Relaxed point defects in FeCo3Ge4 (R3)

Each is one defect in a periodic cell, named by the atoms that it adds and removes. Nearby atoms may have rearranged, and its site needn't be the most stable one. Unless it was free, the lattice is the bulk crystal's, which may come from another functional.

As in place of one Fe atom (AsCo27Fe8Ge36, net moment 27.9 μB), relaxed in r2SCAN:
72
Lattice="3.2671 5.6588 7.9952 3.2671 -5.6588 7.9952 6.5342 0 -7.9952" pbc="T T T"
As 6.534 0 -6.516
Co 7.418 -1.373 -2.981
Co 4.904 -0.079 -2.981
Co 7.281 1.451 -2.981
Ge 8.176 -3.508 -2.276
Ge 2.675 0.332 -2.276
Ge 8.752 3.176 -2.276
Ge 6.534 0 -1.252
Co 7.252 -2.321 -0.378
Co 4.165 0.539 -0.378
Co 8.185 1.782 -0.378
Ge 9.234 -3.334 0.313
Ge 2.297 -0.672 0.313
Ge 8.071 4.005 0.313
Ge 4.9 -1.62 0.437
Ge 8.755 -0.605 0.437
Ge 5.948 2.225 0.437
Fe 6.534 0 1.087
Ge 6.576 -3.797 1.377
Ge 3.225 1.863 1.377
Ge 9.802 1.935 1.377
Co 10.635 -3.345 2.301
Co 4.113 -3.249 2.278
Co 8.178 -1.977 2.304
Co 1.587 -1.878 2.301
Co 10.558 -0.472 2.278
Co 4 -0.436 2.304
Co 7.424 2.412 2.304
Co 4.931 3.721 2.278
Co 7.381 5.224 2.301
Ge 5.948 -1.54 3.074
Ge 8.161 0.262 3.074
Ge 5.494 1.278 3.074
Ge 8.689 -4.238 3.296
Ge 1.786 0.253 3.296
Ge 9.127 3.985 3.296
Fe 6.478 -3.756 3.727
Fe 9.815 1.829 3.727
Fe 3.31 1.927 3.727
Ge 3.284 -1.916 4.039
Ge 9.818 -1.857 4.039
Ge 6.5 3.772 4.039
Co 4.001 -4.218 4.941
Co 11.454 -0.085 4.941
Co 4.148 4.303 4.941
Co 7.398 -1.368 4.97
Co 4.917 -0.064 4.97
Co 7.287 1.432 4.97
Ge 5.478 -2.493 5.731
Ge 9.221 0.332 5.731
Ge 4.903 2.161 5.731
Ge 8.14 -3.49 5.807
Ge 2.709 0.354 5.807
Ge 8.754 3.135 5.807
Fe 3.272 -1.869 6.38
Fe 9.784 -1.89 6.38
Fe 6.547 3.759 6.38
Ge 6.534 0 6.71
Co 4.913 -3.872 7.579
Co 10.698 0.532 7.579
Co 3.991 3.34 7.579
Co 7.274 -2.329 7.661
Co 4.147 0.523 7.661
Co 8.181 1.805 7.661
Ge 4.921 -1.622 8.386
Ge 8.745 -0.586 8.386
Ge 5.937 2.208 8.386
Fe 6.534 0 9.059
Ge 5.968 -1.545 11.048
Ge 8.156 0.282 11.048
Ge 5.479 1.263 11.048
Ge 6.534 0 14.72

As in place of one Co atom (AsCo26Fe9Ge36, net moment 27 μB), relaxed in r2SCAN:
72
Lattice="3.2671 5.6588 7.9952 3.2671 -5.6588 7.9952 6.5342 0 -7.9952" pbc="T T T"
Fe 6.537 -0.016 -6.925
Co 7.406 -1.352 -3
Co 4.91 -0.068 -2.995
Co 7.274 1.426 -3.018
Ge 8.747 3.169 -2.27
Ge 8.162 -3.488 -2.232
Ge 2.705 0.348 -2.23
Ge 6.522 0.001 -1.254
Co 8.192 1.834 -0.374
Co 7.312 -2.372 -0.299
Co 4.166 0.512 -0.339
Ge 9.303 -3.512 0.324
Ge 8.809 -0.469 0.319
Ge 4.897 -1.618 0.446
Ge 2.226 -0.608 0.416
Ge 5.964 2.192 0.415
Ge 8.172 4.04 0.414
Fe 6.579 -0.05 1.124
Ge 6.344 -4.009 1.332
Ge 3.279 1.893 1.411
Ge 9.814 1.921 1.398
As 7.797 -2.12 2.109
Co 4.125 -3.254 2.321
Co 10.696 -3.29 2.31
Co 1.652 -1.939 2.314
Co 3.969 -0.418 2.308
Co 10.574 -0.37 2.305
Co 7.409 2.399 2.299
Co 4.92 3.698 2.314
Co 7.28 5.183 2.306
Ge 8.817 -4.5 3.114
Ge 1.664 0.283 3.091
Ge 8.219 0.283 3.118
Ge 5.487 1.289 3.097
Ge 9.233 4.107 3.089
Ge 5.728 -1.529 3.285
Fe 6.565 -3.757 3.678
Fe 3.28 1.911 3.76
Fe 9.817 1.92 3.761
Ge 9.85 -1.817 4.031
Ge 3.204 -1.905 4.089
Ge 6.541 3.767 4.056
Co 4.043 -4.202 4.995
Co 7.419 -1.303 5.001
Co 4.904 -0.034 5.007
Co 11.477 -0.044 4.977
Co 7.278 1.466 4.974
Co 4.145 4.304 4.966
Ge 8.182 -3.464 5.702
Ge 2.694 0.355 5.743
Ge 4.906 2.194 5.748
Ge 5.518 -2.484 5.813
Ge 9.229 0.357 5.75
Ge 8.75 3.178 5.751
Fe 3.291 -1.876 6.436
Fe 9.814 -1.874 6.39
Fe 6.543 3.789 6.402
Ge 6.542 0.025 6.734
Co 4.972 -3.857 7.64
Co 7.286 -2.382 7.633
Co 10.678 0.488 7.614
Co 4.209 0.585 7.62
Co 8.14 1.833 7.596
Co 4.026 3.341 7.636
Ge 8.744 -0.698 8.379
Ge 5.954 2.233 8.422
Ge 4.875 -1.607 8.456
Fe 6.559 -0.012 9.069
Ge 5.955 -1.544 11.065
Ge 8.144 0.254 11.121
Ge 5.491 1.291 11.084
Ge 6.55 -0.024 14.706

As in place of one Ge atom (AsCo27Fe9Ge35, net moment 28 μB), relaxed in r2SCAN:
72
Lattice="3.2671 5.6588 7.9952 3.2671 -5.6588 7.9952 6.5342 0 -7.9952" pbc="T T T"
Fe 6.547 0.002 -6.912
Co 7.399 -1.362 -3.026
Co 4.917 -0.063 -3.024
Co 7.298 1.421 -3.03
Ge 8.163 -3.493 -2.245
Ge 2.692 0.336 -2.25
Ge 8.746 3.162 -2.241
Ge 6.533 -0.004 -1.274
Co 7.286 -2.338 -0.354
Co 4.138 0.52 -0.359
Co 8.189 1.82 -0.354
Ge 9.225 -3.439 0.417
Ge 4.897 -1.608 0.424
Ge 2.219 -0.621 0.393
Ge 8.748 -0.616 0.428
Ge 5.966 2.223 0.417
Ge 8.172 4.052 0.421
Fe 6.536 0.001 1.071
Ge 6.527 -3.77 1.389
Ge 3.291 1.906 1.369
Ge 9.801 1.887 1.394
Co 4.126 -3.253 2.308
Co 10.662 -3.268 2.317
Co 8.181 -1.955 2.313
Co 1.649 -1.919 2.324
Co 4.016 -0.451 2.314
Co 10.552 -0.458 2.313
Co 7.398 2.402 2.312
Co 4.913 3.703 2.309
Co 7.281 5.206 2.308
Ge 8.713 -4.372 3.084
Ge 5.958 -1.546 3.087
As 1.624 0.296 3.092
Ge 8.166 0.276 3.089
Ge 5.482 1.27 3.087
Ge 9.197 4.088 3.09
Fe 6.518 -3.768 3.737
Fe 3.255 1.869 3.719
Fe 9.804 1.886 3.739
Ge 3.286 -1.906 4.066
Ge 9.798 -1.883 4.057
Ge 6.526 3.771 4.054
Co 4.018 -4.227 4.978
Co 7.401 -1.368 4.975
Co 4.914 -0.067 4.979
Co 11.452 -0.066 4.979
Co 7.287 1.434 4.978
Co 4.13 4.286 4.976
Ge 8.164 -3.496 5.749
Ge 5.482 -2.499 5.755
Ge 2.704 0.338 5.785
Ge 9.227 0.335 5.755
Ge 4.899 2.161 5.752
Ge 8.746 3.162 5.753
Fe 3.267 -1.887 6.407
Fe 9.805 -1.89 6.401
Fe 6.534 3.773 6.398
Ge 6.538 -0.001 6.722
Co 4.921 -3.837 7.645
Co 7.296 -2.329 7.632
Co 10.67 0.519 7.643
Co 8.183 1.823 7.639
Co 4.019 3.317 7.643
Co 4.14 0.52 7.655
Ge 4.901 -1.609 8.416
Ge 8.75 -0.609 8.417
Ge 5.959 2.22 8.414
Fe 6.535 -0.001 9.07
Ge 5.958 -1.552 11.083
Ge 8.158 0.275 11.079
Ge 5.477 1.271 11.083
Ge 6.534 0.003 14.72
